Relaxed structures from a DFT study of B on C's site next to P on Si's site in SiC (P63mc)

They can include metastable forms and reference structures, such as a clean host or a free molecule. Learned potentials proposed many of the starting structures, and made any amorphous part.

A periodic cell (BC199PSi199, charge +1, net moment 1 μB), relaxed in HSE06:
400
Lattice="15.3638 0 0 -7.6819 13.3055 0 0 0 20.1123" pbc="T T T"
Si 0 0 0
Si 3.072 0 0
Si 6.145 -0.001 -0.001
Si 9.219 0 -0.001
Si 12.292 0 0
Si -1.535 2.662 0
Si 1.536 2.661 0
Si 4.608 2.661 -0.001
Si 7.682 2.661 -0.001
Si 10.756 2.662 -0.001
Si -3.071 5.323 0.001
Si 0 5.323 0
Si 3.072 5.323 0
Si 6.145 5.323 -0.001
Si 9.219 5.323 -0.001
Si -4.609 7.984 0
Si -1.536 7.984 0
Si 1.537 7.984 -0.001
Si 4.609 7.984 0
Si 7.682 7.984 0
Si -6.146 10.644 0
Si -3.073 10.644 0
Si 0 10.644 0
Si 3.073 10.644 0
Si 6.146 10.645 0
C 0 0 1.886
C 3.072 0 1.885
C 6.145 -0.001 1.884
C 9.218 0 1.884
C 12.291 0 1.885
C -1.536 2.661 1.886
C 1.536 2.661 1.886
C 4.608 2.661 1.884
C 7.682 2.661 1.884
C 10.756 2.662 1.884
C -3.072 5.323 1.886
C 0 5.323 1.886
C 3.072 5.323 1.886
C 6.145 5.323 1.884
C 9.219 5.323 1.884
C -4.609 7.984 1.886
C -1.536 7.984 1.886
C 1.537 7.984 1.885
C 4.609 7.984 1.885
C 7.682 7.984 1.885
C -6.146 10.644 1.886
C -3.073 10.644 1.886
C 0 10.644 1.885
C 3.073 10.644 1.885
C 6.145 10.644 1.886
Si 0 1.774 2.514
Si 3.072 1.774 2.512
Si 6.144 1.774 2.508
Si 9.219 1.774 2.508
Si 12.292 1.774 2.512
Si -1.536 4.436 2.513
Si 1.536 4.435 2.513
Si 4.608 4.436 2.511
Si 7.682 4.437 2.508
Si 10.756 4.436 2.511
Si -3.072 7.097 2.513
Si 0 7.097 2.513
Si 3.073 7.097 2.513
Si 6.145 7.097 2.512
Si 9.219 7.097 2.512
Si -4.609 9.758 2.513
Si -1.536 9.758 2.513
Si 1.537 9.757 2.513
Si 4.609 9.758 2.513
Si 7.682 9.758 2.513
Si -6.146 12.418 2.513
Si -3.074 12.418 2.512
Si 0 12.418 2.511
Si 3.073 12.418 2.512
Si 6.146 12.418 2.513
C 0 1.774 4.406
C 3.071 1.774 4.405
C 6.144 1.774 4.4
C 9.22 1.774 4.401
C 12.292 1.774 4.405
C -1.536 4.436 4.406
C 1.536 4.435 4.406
C 4.609 4.435 4.404
C 7.682 4.437 4.401
C 10.755 4.436 4.404
C -3.072 7.097 4.406
C 0 7.097 4.405
C 3.073 7.097 4.406
C 6.145 7.097 4.405
C 9.218 7.097 4.405
C -4.609 9.758 4.406
C -1.536 9.758 4.406
C 1.537 9.758 4.406
C 4.609 9.757 4.407
C 7.682 9.758 4.406
C -6.146 12.418 4.406
C -3.074 12.418 4.405
C 0 12.419 4.404
C 3.073 12.418 4.405
C 6.145 12.418 4.406
Si 0 0 5.026
Si 3.071 0 5.024
Si 6.144 -0.001 5.018
Si 9.219 -0.001 5.018
Si 12.292 0 5.024
Si -1.536 2.662 5.025
Si 1.536 2.662 5.025
Si 4.607 2.66 5.018
Si 7.682 2.661 5.006
Si 10.757 2.661 5.018
Si -3.071 5.323 5.023
Si 0 5.323 5.025
Si 3.072 5.323 5.023
Si 6.145 5.324 5.018
Si 9.219 5.324 5.018
Si -4.608 7.984 5.025
Si -1.536 7.984 5.025
Si 1.536 7.984 5.025
Si 4.608 7.984 5.025
Si 7.682 7.984 5.024
Si -6.146 10.644 5.026
Si -3.073 10.644 5.025
Si 0 10.644 5.023
Si 3.073 10.644 5.025
Si 6.145 10.645 5.025
C -0.001 0 6.913
C 3.072 0 6.912
C 6.143 0 6.909
C 9.219 0.001 6.909
C 12.291 0.001 6.913
C -1.537 2.662 6.913
C 1.536 2.661 6.913
C 4.607 2.66 6.908
C 7.682 2.661 6.894
C 10.756 2.661 6.909
C -3.072 5.323 6.911
C 0.001 5.323 6.912
C 3.073 5.323 6.911
C 6.146 5.322 6.909
C 9.218 5.323 6.909
C -4.609 7.983 6.913
C -1.536 7.984 6.912
C 1.537 7.984 6.913
C 4.609 7.982 6.914
C 7.682 7.983 6.913
C -6.146 10.644 6.913
C -3.073 10.645 6.913
C 0 10.646 6.911
C 3.072 10.646 6.914
C 6.145 10.644 6.913
Si 1.535 0.887 7.54
Si 4.606 0.886 7.536
Si 7.68 0.888 7.506
Si 10.757 0.887 7.535
Si 13.828 0.888 7.54
Si 0 3.55 7.539
Si 3.071 3.55 7.536
Si 6.145 3.546 7.506
Si 9.218 3.547 7.507
Si 12.292 3.551 7.536
Si -1.535 6.211 7.539
Si 1.536 6.21 7.539
Si 4.608 6.208 7.536
Si 7.683 6.211 7.535
Si 10.757 6.209 7.536
Si -3.072 8.87 7.539
Si 0 8.871 7.54
Si 3.072 8.87 7.539
Si 6.146 8.871 7.539
Si 9.219 8.871 7.54
Si -4.61 11.531 7.54
Si -1.536 11.531 7.536
Si 1.535 11.532 7.536
Si 4.61 11.532 7.54
Si 7.682 11.532 7.541
C 1.535 0.888 9.433
C 4.605 0.886 9.432
C 7.679 0.935 9.416
C 10.756 0.889 9.432
C 13.827 0.889 9.433
C 3.084 3.549 9.43
C 6.186 3.521 9.416
C 9.174 3.522 9.417
C 0 3.551 9.431
C 12.279 3.551 9.43
C -1.536 6.211 9.433
C 1.539 6.21 9.433
C 4.617 6.196 9.432
C 7.683 6.208 9.432
C 10.75 6.197 9.431
C -3.072 8.87 9.432
C 0.001 8.875 9.433
C 3.074 8.871 9.433
C 6.146 8.869 9.433
C 9.219 8.868 9.433
C -4.61 11.531 9.433
C -1.531 11.542 9.43
C 1.529 11.546 9.432
C 4.609 11.533 9.433
C 7.681 11.531 9.434
P 7.68 2.66 9.997
Si -0.001 0 10.055
Si 6.13 0.004 10.062
Si 9.227 0.011 10.057
Si 12.296 -0.001 10.055
Si 4.602 2.647 10.062
Si -1.537 2.662 10.054
Si 1.536 2.661 10.054
Si 10.758 2.652 10.059
Si -3.07 5.324 10.055
Si 0.001 5.324 10.055
Si 3.073 5.321 10.056
Si 6.158 5.323 10.054
Si 9.211 5.327 10.056
Si -4.61 7.982 10.053
Si -1.535 7.985 10.055
Si 1.537 7.985 10.055
Si 4.612 7.981 10.051
Si 7.683 7.987 10.054
Si -6.147 10.644 10.055
Si -3.074 10.646 10.054
Si -0.001 10.648 10.057
Si 3.073 10.649 10.052
Si 6.146 10.644 10.054
Si -4.617 13.302 10.056
C 9.215 0.003 11.938
C 12.293 0.003 11.942
C 15.361 -0.001 11.941
B 7.658 2.626 11.858
C -1.528 2.665 11.939
C 1.525 2.662 11.939
C 4.565 2.658 11.942
C 10.792 2.67 11.942
C -3.063 5.328 11.941
C 0.003 5.326 11.94
C 3.073 5.323 11.941
C 6.144 5.31 11.938
C 9.238 5.333 11.941
C -4.603 7.985 11.939
C -1.532 7.987 11.941
C 1.538 7.986 11.941
C 4.608 7.979 11.938
C 7.684 7.979 11.941
C -3.077 10.637 11.939
C 3.071 10.645 11.938
C 6.145 10.643 11.941
C 9.216 10.641 11.941
C 0 10.65 11.942
C -4.619 13.301 11.942
C -1.558 13.281 11.941
Si -0.001 1.774 12.571
Si 3.046 1.77 12.574
Si 6.078 1.753 12.588
Si 9.293 1.782 12.605
Si 12.316 1.776 12.575
Si -1.529 4.438 12.572
Si 1.534 4.435 12.572
Si 4.599 4.427 12.577
Si 10.776 4.443 12.578
Si 7.711 4.503 12.615
Si -3.066 7.101 12.572
Si 0.002 7.099 12.572
Si 3.07 7.096 12.573
Si 6.149 7.105 12.578
Si 9.228 7.112 12.576
Si -4.611 9.757 12.572
Si -1.537 9.759 12.572
Si 1.534 9.759 12.573
Si 4.613 9.759 12.573
Si 7.682 9.758 12.573
Si -6.152 12.415 12.572
Si -3.09 12.405 12.574
Si -0.008 12.423 12.577
Si 3.084 12.419 12.577
Si 6.148 12.417 12.572
C -0.001 1.773 14.462
C 3.067 1.772 14.464
C 6.132 1.77 14.477
C 9.232 1.777 14.478
C 12.295 1.775 14.464
C -1.534 4.436 14.463
C 1.536 4.435 14.462
C 4.609 4.432 14.465
C 7.688 4.444 14.477
C 10.76 4.437 14.466
C -3.07 7.098 14.463
C 0.001 7.098 14.462
C 3.072 7.096 14.462
C 6.146 7.094 14.462
C 9.221 7.096 14.463
C -4.61 9.756 14.462
C -1.536 9.759 14.462
C 1.536 9.759 14.462
C 4.609 9.757 14.461
C 7.681 9.755 14.462
C -6.149 12.416 14.463
C -3.077 12.416 14.463
C -0.002 12.423 14.465
C 3.073 12.42 14.463
C 6.145 12.417 14.462
Si -0.001 0 15.086
Si 12.293 0.001 15.088
Si -1.532 2.663 15.088
Si 1.533 2.661 15.088
Si 4.6 2.658 15.094
Si 7.676 2.654 15.085
Si 10.766 2.666 15.098
Si -3.066 5.326 15.088
Si 0.002 5.324 15.086
Si 3.07 5.322 15.087
Si 6.137 5.322 15.094
Si 9.23 5.326 15.098
Si -4.605 7.985 15.088
Si -1.534 7.985 15.086
Si 1.536 7.984 15.086
Si 4.606 7.983 15.087
Si 7.683 7.983 15.088
Si -6.146 10.643 15.086
Si -3.074 10.643 15.087
Si -0.001 10.646 15.086
Si 3.071 10.643 15.086
Si 6.145 10.644 15.087
Si -4.614 13.304 15.087
Si -1.543 13.302 15.092
Si 1.536 13.302 15.092
C -0.001 0 16.97
C 3.071 -0.001 16.971
C 9.219 0 16.973
C 12.291 0 16.971
C -1.535 2.662 16.972
C 1.535 2.661 16.971
C 4.605 2.661 16.975
C 7.682 2.661 16.968
C 10.759 2.663 16.977
C -3.07 5.324 16.972
C 0.001 5.323 16.97
C 3.072 5.322 16.971
C 6.145 5.322 16.973
C 9.221 5.323 16.976
C -4.608 7.983 16.971
C -1.536 7.984 16.97
C 1.537 7.984 16.97
C 4.61 7.983 16.97
C 7.682 7.982 16.971
C -6.146 10.644 16.97
C -3.073 10.644 16.971
C 0 10.645 16.97
C 3.073 10.645 16.97
C 6.145 10.644 16.97
C -1.538 13.303 16.974
Si 1.535 0.887 17.601
Si 4.606 0.886 17.602
Si 7.68 0.886 17.601
Si 10.756 0.887 17.602
Si 13.828 0.888 17.601
Si 0 3.549 17.601
Si 3.07 3.549 17.603
Si 6.143 3.546 17.601
Si 9.219 3.547 17.602
Si 12.295 3.55 17.604
Si -1.534 6.211 17.601
Si 1.536 6.21 17.6
Si 4.607 6.21 17.602
Si 7.682 6.21 17.602
Si 10.759 6.211 17.603
Si -3.072 8.871 17.601
Si 0 8.871 17.6
Si 3.073 8.871 17.6
Si 6.146 8.871 17.6
Si 9.219 8.871 17.601
Si -4.61 11.531 17.6
Si -1.537 11.53 17.602
Si 1.536 11.53 17.601
Si 4.61 11.531 17.6
Si 7.682 11.531 17.6
C 1.536 0.887 19.491
C 4.608 0.887 19.492
C 7.682 0.887 19.491
C 10.755 0.887 19.491
C 13.828 0.888 19.491
C 0 3.549 19.492
C 3.071 3.549 19.492
C 6.145 3.548 19.491
C 9.218 3.548 19.491
C 12.292 3.549 19.493
C -1.535 6.21 19.491
C 1.537 6.21 19.491
C 4.609 6.21 19.491
C 7.682 6.209 19.491
C 10.756 6.21 19.492
C -3.072 8.87 19.491
C 0 8.871 19.491
C 3.073 8.871 19.49
C 6.146 8.87 19.491
C 9.218 8.87 19.491
C -4.61 11.531 19.491
C -1.537 11.531 19.492
C 1.537 11.531 19.491
C 4.609 11.532 19.491
C 7.682 11.531 19.491

A periodic cell (BC199PSi199), relaxed in HSE06:
400
Lattice="15.3638 0 0 -7.6819 13.3055 0 0 0 20.1123" pbc="T T T"
Si 0 0 -0.001
Si 3.073 0 -0.001
Si 12.291 0 -0.002
Si -1.536 2.661 -0.001
Si 1.536 2.661 -0.001
Si -3.072 5.323 -0.001
Si 0 5.323 -0.001
Si 3.072 5.323 -0.001
Si -4.609 7.984 -0.001
Si -1.536 7.983 -0.001
Si 1.536 7.983 -0.001
Si 4.609 7.984 -0.001
Si 7.682 7.984 -0.001
Si -6.146 10.645 -0.001
Si -3.073 10.644 -0.001
Si 0 10.644 -0.001
Si 3.073 10.644 -0.001
Si 6.145 10.645 -0.001
C 0 0 1.886
C 3.072 0 1.886
C 6.145 0 1.884
C 9.218 0 1.884
C 12.291 0 1.885
C -1.536 2.661 1.886
C 1.536 2.661 1.886
C 4.608 2.661 1.884
C 7.682 2.661 1.884
C 10.755 2.661 1.884
C -3.073 5.323 1.886
C 0 5.322 1.885
C 3.072 5.323 1.886
C 6.145 5.323 1.884
C 9.219 5.323 1.884
C -4.609 7.984 1.886
C -1.536 7.984 1.885
C 1.536 7.984 1.885
C 4.609 7.984 1.886
C 7.682 7.984 1.886
C -6.146 10.645 1.886
C -3.073 10.644 1.886
C 0 10.644 1.886
C 3.073 10.644 1.886
C 6.145 10.645 1.886
Si 0 1.774 2.514
Si 3.072 1.774 2.513
Si 6.145 1.774 2.51
Si 9.219 1.774 2.509
Si 12.291 1.774 2.512
Si -1.536 4.435 2.513
Si 1.536 4.435 2.513
Si 4.609 4.436 2.512
Si 7.682 4.436 2.509
Si 10.755 4.436 2.512
Si -3.073 7.097 2.513
Si 0 7.096 2.513
Si 3.073 7.097 2.513
Si 6.145 7.097 2.513
Si 9.218 7.097 2.513
Si -4.609 9.758 2.514
Si -1.537 9.757 2.513
Si 1.536 9.757 2.513
Si 4.609 9.758 2.514
Si 7.682 9.758 2.514
Si -6.146 12.419 2.514
Si -3.073 12.418 2.513
Si 0 12.418 2.512
Si 3.073 12.418 2.513
Si 6.145 12.419 2.514
C 0 1.774 4.406
C 3.072 1.774 4.405
C 6.144 1.774 4.402
C 9.219 1.774 4.402
C 12.291 1.774 4.405
C -1.536 4.435 4.405
C 1.536 4.435 4.405
C 4.609 4.435 4.405
C 7.682 4.437 4.402
C 10.755 4.435 4.405
C -3.073 7.097 4.406
C 0 7.096 4.405
C 3.073 7.097 4.406
C 6.145 7.097 4.405
C 9.218 7.097 4.405
C -4.609 9.758 4.407
C -1.537 9.758 4.406
C 1.536 9.758 4.406
C 4.609 9.758 4.407
C 7.682 9.758 4.406
C -6.146 12.419 4.406
C -3.073 12.418 4.405
C 0 12.419 4.405
C 3.073 12.418 4.405
C 6.145 12.419 4.406
Si 0 0 5.027
Si 3.072 0 5.026
Si 6.145 0 5.023
Si 9.219 0 5.023
Si 12.291 0 5.026
Si -1.536 2.662 5.027
Si 1.536 2.662 5.026
Si 4.608 2.661 5.022
Si 7.682 2.661 5.013
Si 10.755 2.661 5.022
Si -3.072 5.323 5.025
Si 0 5.323 5.026
Si 3.072 5.323 5.025
Si 6.145 5.323 5.022
Si 9.218 5.323 5.022
Si -4.609 7.984 5.027
Si -1.536 7.983 5.026
Si 1.536 7.983 5.026
Si 4.609 7.984 5.027
Si 7.682 7.984 5.026
Si -6.146 10.645 5.027
Si -3.073 10.644 5.027
Si 0 10.644 5.025
Si 3.072 10.644 5.027
Si 6.145 10.645 5.027
C 0 0 6.914
C 3.073 0 6.913
C 6.145 0.001 6.911
C 9.218 0.001 6.911
C 12.29 0 6.913
C -1.537 2.662 6.913
C 1.537 2.661 6.913
C 4.61 2.661 6.911
C 7.682 2.661 6.898
C 10.754 2.661 6.911
C -3.073 5.322 6.911
C 0 5.323 6.912
C 3.073 5.322 6.911
C 6.146 5.322 6.911
C 9.218 5.322 6.911
C -4.609 7.983 6.913
C -1.536 7.983 6.912
C 1.536 7.983 6.912
C 4.609 7.983 6.913
C 7.682 7.983 6.913
C -6.146 10.645 6.914
C -3.072 10.645 6.913
C 0 10.645 6.911
C 3.072 10.645 6.913
C 6.145 10.645 6.914
Si 1.536 0.887 7.542
Si 4.608 0.887 7.541
Si 7.682 0.89 7.52
Si 10.755 0.887 7.542
Si 13.827 0.887 7.542
Si 0 3.549 7.541
Si 3.073 3.549 7.54
Si 6.148 3.547 7.52
Si 9.215 3.547 7.52
Si 12.29 3.549 7.54
Si -1.536 6.21 7.541
Si 1.536 6.21 7.541
Si 4.608 6.208 7.54
Si 7.682 6.21 7.541
Si 10.755 6.208 7.54
Si -3.072 8.87 7.541
Si 0 8.87 7.541
Si 3.072 8.87 7.541
Si 6.145 8.871 7.542
Si 9.218 8.871 7.542
Si -4.609 11.531 7.542
Si -1.535 11.532 7.54
Si 1.535 11.532 7.54
Si 4.609 11.531 7.542
Si 7.682 11.532 7.543
C 1.537 0.888 9.434
C 4.608 0.887 9.434
C 7.682 0.939 9.424
C 10.755 0.887 9.434
C 13.827 0.888 9.434
C 0 3.549 9.432
C 3.085 3.549 9.431
C 6.19 3.522 9.424
C 9.173 3.522 9.424
C 12.279 3.549 9.431
C -1.538 6.209 9.433
C 1.537 6.209 9.433
C 4.615 6.199 9.431
C 7.682 6.21 9.434
C 10.749 6.199 9.431
C -3.072 8.87 9.432
C 0 8.872 9.433
C 3.072 8.87 9.432
C 6.145 8.87 9.434
C 9.219 8.87 9.434
C -4.609 11.532 9.434
C -1.53 11.542 9.431
C 1.53 11.542 9.431
C 4.608 11.532 9.434
C 7.682 11.532 9.434
P 7.682 2.661 10.04
Si 0 0 10.057
Si 6.137 0.006 10.069
Si 9.226 0.006 10.069
Si 1.538 2.661 10.056
Si 4.61 2.651 10.069
Si 10.754 2.651 10.069
Si 13.825 2.661 10.057
Si -3.074 5.322 10.058
Si 0 5.323 10.056
Si 3.074 5.322 10.058
Si 6.154 5.327 10.069
Si 9.209 5.327 10.069
Si -1.536 7.983 10.056
Si 1.536 7.983 10.056
Si 4.61 7.982 10.056
Si 7.682 7.987 10.059
Si 10.754 7.982 10.056
Si -6.145 10.644 10.057
Si -3.072 10.646 10.056
Si 0 10.646 10.058
Si 3.071 10.647 10.057
Si 6.145 10.644 10.057
Si -4.612 13.304 10.059
Si 4.612 13.304 10.059
C 0 0 11.942
C -1.529 2.662 11.94
C 1.528 2.662 11.94
C 4.578 2.66 11.944
B 7.682 2.661 11.883
C 10.786 2.66 11.944
C -3.071 5.324 11.942
C 0 5.323 11.941
C 3.071 5.324 11.942
C 6.131 5.35 11.944
C 9.232 5.35 11.944
C -4.605 7.99 11.94
C -1.536 7.983 11.941
C 1.535 7.983 11.941
C 4.605 7.99 11.94
C 7.682 7.988 11.943
C -6.146 10.645 11.942
C -3.076 10.638 11.94
C 0 10.642 11.942
C 3.076 10.638 11.94
C 6.146 10.645 11.942
C -4.613 13.303 11.943
C -1.553 13.279 11.944
C 1.553 13.279 11.944
C 4.613 13.303 11.943
Si 0 1.775 12.57
Si 3.059 1.774 12.571
Si 6.115 1.757 12.573
Si 9.249 1.757 12.573
Si 12.304 1.775 12.571
Si -1.536 4.436 12.57
Si 1.535 4.435 12.57
Si 4.609 4.435 12.571
Si 10.754 4.435 12.571
Si 7.682 4.47 12.573
Si -3.072 7.097 12.57
Si 0 7.097 12.57
Si 3.072 7.097 12.57
Si 6.138 7.108 12.571
Si 9.225 7.108 12.571
Si -4.609 9.757 12.57
Si -1.537 9.757 12.57
Si 1.537 9.757 12.57
Si 4.608 9.757 12.57
Si 7.682 9.759 12.571
Si -6.147 12.418 12.571
Si -3.079 12.407 12.571
Si 0 12.419 12.571
Si 3.079 12.407 12.571
Si 6.147 12.418 12.571
C 0 1.774 14.462
C 3.069 1.774 14.463
C 6.136 1.768 14.473
C 9.228 1.768 14.473
C 12.294 1.774 14.463
C -1.536 4.435 14.462
C 1.536 4.435 14.462
C 4.61 4.435 14.464
C 7.682 4.447 14.473
C 10.754 4.435 14.464
C -3.073 7.097 14.462
C 0 7.096 14.462
C 3.072 7.097 14.462
C 6.144 7.1 14.463
C 9.22 7.1 14.463
C -4.609 9.758 14.462
C -1.537 9.757 14.462
C 1.536 9.757 14.462
C 4.609 9.758 14.462
C 7.682 9.759 14.463
C -6.147 12.418 14.463
C -3.075 12.416 14.463
C 0 12.42 14.463
C 3.075 12.416 14.463
C 6.146 12.418 14.463
Si 0 0 15.084
Si 3.072 0 15.083
Si 6.143 0 15.086
Si 9.221 0 15.086
Si 12.291 0 15.083
Si -1.536 2.661 15.084
Si 1.535 2.661 15.084
Si 4.608 2.659 15.086
Si 7.682 2.661 15.069
Si 10.756 2.659 15.086
Si 0 5.322 15.083
Si 3.074 5.322 15.083
Si 6.147 5.325 15.086
Si 9.217 5.324 15.086
Si 12.29 5.322 15.083
Si -4.609 7.984 15.084
Si -1.537 7.984 15.083
Si 1.536 7.984 15.083
Si 4.609 7.984 15.084
Si 7.682 7.984 15.083
Si -6.146 10.645 15.084
Si -3.073 10.644 15.084
Si 0 10.646 15.083
Si 3.073 10.644 15.084
Si 6.145 10.645 15.084
C 0 0 16.97
C 3.072 0 16.97
C 12.291 0 16.97
C -1.536 2.662 16.971
C 1.536 2.662 16.971
C 4.607 2.662 16.973
C 7.682 2.661 16.965
C 10.757 2.662 16.972
C -3.072 5.323 16.97
C 0 5.323 16.97
C 3.072 5.323 16.97
C 6.144 5.324 16.973
C 9.22 5.324 16.973
C -4.609 7.984 16.971
C -1.536 7.983 16.97
C 1.536 7.983 16.97
C 4.608 7.984 16.971
C 7.682 7.984 16.97
C -6.146 10.645 16.97
C -3.073 10.644 16.971
C 0 10.644 16.97
C 3.073 10.644 16.971
C 6.145 10.645 16.97
C -1.537 13.303 16.972
C 1.537 13.303 16.972
Si 1.536 0.887 17.598
Si 4.609 0.887 17.598
Si 7.682 0.888 17.595
Si 10.754 0.887 17.598
Si 13.827 0.887 17.598
Si 0 3.549 17.599
Si 3.072 3.549 17.599
Si 6.146 3.548 17.596
Si 9.217 3.548 17.595
Si 12.291 3.549 17.599
Si -1.537 6.209 17.598
Si 1.536 6.209 17.598
Si 4.608 6.21 17.599
Si 7.682 6.209 17.598
Si 10.755 6.21 17.599
Si -3.073 8.87 17.599
Si 0 8.871 17.598
Si 3.072 8.87 17.599
Si 6.145 8.87 17.598
Si 9.218 8.87 17.598
Si -4.609 11.532 17.598
Si -1.536 11.531 17.599
Si 1.536 11.531 17.599
Si 4.609 11.532 17.598
Si 7.682 11.532 17.598
C 1.536 0.887 19.491
C 4.609 0.887 19.491
C 7.682 0.887 19.489
C 10.755 0.887 19.491
C 13.827 0.887 19.491
C 0 3.549 19.491
C 3.072 3.549 19.491
C 6.145 3.548 19.489
C 9.218 3.548 19.489
C 12.292 3.549 19.491
C -1.536 6.21 19.49
C 1.536 6.21 19.49
C 4.608 6.21 19.491
C 7.682 6.21 19.491
C 10.755 6.21 19.491
C -3.073 8.87 19.491
C 0 8.87 19.49
C 3.072 8.87 19.491
C 6.145 8.871 19.491
C 9.218 8.871 19.491
C -4.609 11.531 19.491
C -1.536 11.531 19.491
C 1.536 11.531 19.491
C 4.609 11.531 19.491
C 7.682 11.532 19.491
Si 6.146 0 20.109
Si 9.218 0 20.109
Si 4.609 2.662 20.109
Si 7.682 2.661 20.109
Si 10.755 2.662 20.109
Si 6.145 5.322 20.109
Si 9.219 5.322 20.109
